Relaxed surfaces of VGaO4 (I-4)

Miller indices refer to the conventional cell with roughly a = 5.3 Å, c = 8.0 Å. A slab's termination, or an adsorbate's site, needn't be the most stable one. Unless it was free, the lattice is the bulk crystal's, which may come from another functional.

A (100) slab with H2O added as an adsorbate (6 Ga, 2 H, 25 O and 6 V atoms), relaxed in r2SCAN+U with the first 10 atoms held:
39
Lattice="5.3852 8.0329 0 -5.3852 8.0329 0 0 0 22.5337" pbc="T T F"
O 0.667 7.148 6.227
O -4.728 7.161 6.185
O 3.956 8.944 6.635
O -1.428 8.922 6.666
V -0.026 8.034 7.336
V 5.345 8.034 7.302
Ga -2.612 9.679 7.71
Ga 2.78 9.702 7.686
O -4.28 9.226 7.974
O 1.117 9.244 7.978
O -2.148 11.14 8.639
O -0.617 15.094 8.633
O -0.589 7.104 8.7
O 3.285 11.101 8.683
O 1.499 5.137 9.513
O 1.491 13.099 9.462
V -2.642 4.06 9.991
V 2.732 4.074 9.981
Ga 0.032 14.1 9.991
Ga 0.032 6.109 10.069
O -1.319 4.949 10.557
O -1.303 12.965 10.576
O -3.265 11.116 11.235
O -4.758 7.109 11.345
O 2.122 11.102 11.27
O 0.555 7.089 11.489
O 4.291 9.253 12.02
O -1.113 9.32 12.133
Ga 2.629 9.718 12.287
Ga -2.715 9.969 12.541
V -5.308 8.073 12.674
V 0.018 8.132 12.784
O -3.964 9.008 13.361
O 1.459 9.022 13.386
H -1.814 12.166 13.705
O 4.772 7.157 13.782
O -2.32 11.376 13.944
O -0.634 7.314 13.976
H 2.301 3.637 14.456

A (100) slab with H2O added as an adsorbate (6 Ga, 2 H, 25 O and 6 V atoms), relaxed in r2SCAN+U with the first 10 atoms held:
39
Lattice="5.3852 8.0329 0 -5.3852 8.0329 0 0 0 22.5337" pbc="T T F"
O 0.667 7.148 6.227
O -4.728 7.161 6.185
O 3.956 8.944 6.635
O -1.428 8.922 6.666
V -0.026 8.034 7.336
V 5.345 8.034 7.302
Ga -2.612 9.679 7.71
Ga 2.78 9.702 7.686
O -4.28 9.226 7.974
O 1.117 9.244 7.978
O -2.17 11.18 8.58
O -0.588 15.063 8.624
O -0.628 7.099 8.676
O 3.279 11.087 8.715
O 1.344 5.024 9.522
O 1.337 12.864 9.676
V 2.65 4.033 9.962
Ga -0.046 14.034 10
Ga -0.043 6.097 10.052
V 2.726 11.983 10.085
O -1.432 4.994 10.572
O -1.452 13.009 10.584
O -3.244 10.976 11.165
O 0.53 15.191 11.292
O 0.476 7.139 11.427
O 2.384 10.889 11.385
O -0.787 9.618 11.984
O -0.814 1.238 12.633
Ga 2.848 9.622 12.554
Ga -2.333 10.349 12.647
V 0.034 8.26 12.675
V -4.974 8.007 12.769
O -3.304 8.773 13.18
O 1.567 8.824 13.437
H -2.599 8.186 13.575
O -0.992 7.62 13.749
O 0.044 15.015 13.909
H -1.754 12.172 13.991
O -2.321 11.4 14.068

A (100) slab with H2O added as an adsorbate (6 Ga, 2 H, 25 O and 6 V atoms), relaxed in r2SCAN+U with the first 10 atoms held:
39
Lattice="5.3852 8.0329 0 -5.3852 8.0329 0 0 0 22.5337" pbc="T T F"
O 0.667 7.148 6.227
O -4.728 7.161 6.185
O 3.956 8.944 6.635
O -1.428 8.922 6.666
V -0.026 8.034 7.336
V 5.345 8.034 7.302
Ga -2.612 9.679 7.71
Ga 2.78 9.702 7.686
O -4.28 9.226 7.974
O 1.117 9.244 7.978
O -2.137 11.14 8.632
O -0.618 15.102 8.637
O -0.599 7.103 8.693
O 3.279 11.098 8.689
O 1.442 5.078 9.491
O 1.429 13.052 9.452
V -2.683 4.045 9.99
V 2.706 4.058 9.972
Ga 0.007 14.097 9.997
Ga 0.001 6.082 10.051
O -1.382 4.968 10.554
O -1.357 12.989 10.573
O -3.268 11.073 11.213
O 2.093 11.081 11.269
O 0.631 15.11 11.358
O 0.552 7.056 11.466
O 4.225 9.183 11.955
O -1.171 9.224 12.139
Ga 2.572 9.667 12.257
Ga -2.75 9.928 12.536
V -5.352 8.056 12.66
V -0.011 8.062 12.777
O -4.047 9.04 13.36
O 1.413 8.98 13.374
H -1.865 12.15 13.591
O 4.722 7.152 13.771
O -2.286 11.339 13.914
O -0.636 7.214 13.962
H 2.386 3.571 14.507

A (100) slab with NH3 added as an adsorbate (6 Ga, 3 H, 1 N, 24 O and 6 V atoms), relaxed in r2SCAN+U with the first 10 atoms held:
40
Lattice="5.3852 8.0329 0 -5.3852 8.0329 0 0 0 22.5337" pbc="T T F"
O 0.667 7.148 6.227
O -4.728 7.161 6.185
O 3.956 8.944 6.635
O -1.428 8.922 6.666
V -0.026 8.034 7.336
V 5.345 8.034 7.302
Ga -2.612 9.679 7.71
Ga 2.78 9.702 7.686
O -4.28 9.226 7.974
O 1.117 9.244 7.978
O -2.142 11.164 8.595
O -0.618 15.099 8.637
O -0.601 7.112 8.699
O 3.283 11.098 8.687
O 1.446 5.101 9.486
O 1.426 13.043 9.45
V 2.703 4.064 9.95
V -2.682 4.043 9.987
Ga 0.004 14.091 9.996
Ga -0.002 6.09 10.055
O -1.383 4.97 10.551
O -1.356 12.978 10.578
O -3.275 11.059 11.166
O 2.103 11.077 11.269
O 0.64 15.099 11.354
O 0.54 7.04 11.491
O 4.253 9.188 11.965
O -1.15 9.247 12.158
Ga 2.599 9.667 12.256
Ga -2.714 10.015 12.566
V -5.31 8.064 12.657
V -0.004 8.079 12.786
O -4.002 9.044 13.333
H -1.728 12.255 13.336
O 1.431 8.995 13.373
O 4.781 7.166 13.788
N -2.227 11.52 13.838
O -0.629 7.266 14
H 2.336 3.916 14.253
H -1.626 11.212 14.597

A (100) slab (6 Ga, 24 O and 6 V atoms), relaxed in r2SCAN+U with the first 10 atoms held:
36
Lattice="5.3852 8.0329 0 -5.3852 8.0329 0 0 0 22.5337" pbc="T T F"
O 0.667 7.148 6.227
O -4.728 7.161 6.185
O 3.956 8.944 6.635
O -1.428 8.922 6.666
V -0.026 8.034 7.336
V 5.345 8.034 7.302
Ga -2.612 9.679 7.71
Ga 2.78 9.702 7.686
O -4.28 9.226 7.974
O 1.117 9.244 7.978
O -0.617 15.106 8.636
O -0.59 7.091 8.688
O -2.125 11.07 8.727
O 3.269 11.1 8.694
O 1.405 4.988 9.493
O 1.408 13.044 9.464
V -2.696 4.043 9.998
V 2.696 4.032 10.023
Ga 0.004 6.056 10.04
Ga -0.004 14.101 10.003
O -1.393 13.018 10.547
O -1.404 4.982 10.555
O -3.26 11.083 11.326
O 2.097 11.078 11.28
O 0.603 7.045 11.424
O 0.592 15.123 11.364
O 4.253 9.241 12.035
O -1.132 9.2 12.054
Ga -2.791 9.679 12.334
Ga 2.588 9.699 12.313
V -5.376 8.042 12.702
V 0.026 8.03 12.74
O -3.984 8.94 13.38
O 1.414 8.962 13.379
O 4.689 7.163 13.81
O -0.656 7.176 13.881
